Relaxed surfaces of PuNi2 (Fd-3m)

Miller indices refer to the conventional cell with roughly a = 7.2 Å. A slab's termination, or an adsorbate's site, needn't be the most stable one. Unless it was free, the lattice is the bulk crystal's, which may come from another functional.

A (111) slab with Cl added as an adsorbate (ClNi16Pu8), relaxed in RPBE with the first 12 atoms held:
25
Lattice="5.0969 0 0 0 8.8088 0 0 0 21.9939" pbc="T T F"
Ni 1.283 0.733 6.515
Ni 3.814 0.733 6.515
Ni 0 2.963 6.517
Ni 1.265 5.137 6.515
Ni 3.831 5.137 6.515
Ni 2.548 7.367 6.517
Pu 2.548 2.929 7.906
Pu 0 7.333 7.906
Ni 0 1.49 8.442
Ni 2.548 5.894 8.442
Pu 2.548 0.05 8.979
Pu 0 4.455 8.979
Ni 0 0.054 10.533
Ni 1.286 6.633 10.531
Ni 3.811 6.633 10.531
Ni 1.268 2.236 10.57
Ni 3.829 2.236 10.57
Ni 2.548 4.451 10.584
Pu 2.548 0.002 12.041
Pu 0 4.445 12.026
Ni 0 7.386 12.516
Ni 2.548 3.077 12.591
Pu 0 1.478 13.226
Pu 2.548 6.053 13.23
Cl 2.548 1.651 14.602

A (111) slab with OH added as an adsorbate (HNi16OPu8, net moment 0.2 μB), relaxed in RPBE with the first 12 atoms held:
26
Lattice="5.0969 0 0 0 8.8088 0 0 0 21.9939" pbc="T T F"
Ni 1.283 0.733 6.515
Ni 3.814 0.733 6.515
Ni 0 2.963 6.517
Ni 1.265 5.137 6.515
Ni 3.831 5.137 6.515
Ni 2.548 7.367 6.517
Pu 2.548 2.929 7.906
Pu 0 7.333 7.906
Ni 0 1.49 8.442
Ni 2.548 5.894 8.442
Pu 2.548 0.05 8.979
Pu 0 4.455 8.979
Ni 0.006 0.044 10.535
Ni 1.242 2.242 10.528
Ni 3.861 2.243 10.538
Ni 2.543 4.456 10.54
Ni 1.288 6.631 10.541
Ni 3.803 6.632 10.546
Pu 2.575 0.074 12.036
Pu 5.066 4.426 12.289
Ni 2.538 2.93 12.443
Ni 0 7.358 12.511
Pu 2.513 5.93 13.149
Pu 0.07 1.456 13.346
O 5.079 3.469 14.557
H 4.287 3.607 15.107

A (111) slab with OH added as an adsorbate (HNi16OPu8), relaxed in RPBE with the first 12 atoms held:
26
Lattice="5.0969 0 0 0 8.8088 0 0 0 21.9939" pbc="T T F"
Ni 1.283 0.733 6.515
Ni 3.814 0.733 6.515
Ni 0 2.963 6.517
Ni 1.265 5.137 6.515
Ni 3.831 5.137 6.515
Ni 2.548 7.367 6.517
Pu 2.548 2.929 7.906
Pu 0 7.333 7.906
Ni 0 1.49 8.442
Ni 2.548 5.894 8.442
Pu 2.548 0.05 8.979
Pu 0 4.455 8.979
Ni 2.549 4.453 10.54
Ni 1.288 6.637 10.546
Ni 3.809 6.637 10.546
Ni 0 0.049 10.562
Ni 1.265 2.223 10.56
Ni 3.832 2.223 10.56
Pu 2.549 0.027 12.027
Pu 0 4.397 12.008
Ni 2.549 3.016 12.54
Ni 0 7.357 12.531
Pu 2.548 5.967 13.252
Pu 0.001 1.607 13.629
O 5.095 1.577 15.721
H 5.077 1.675 16.683
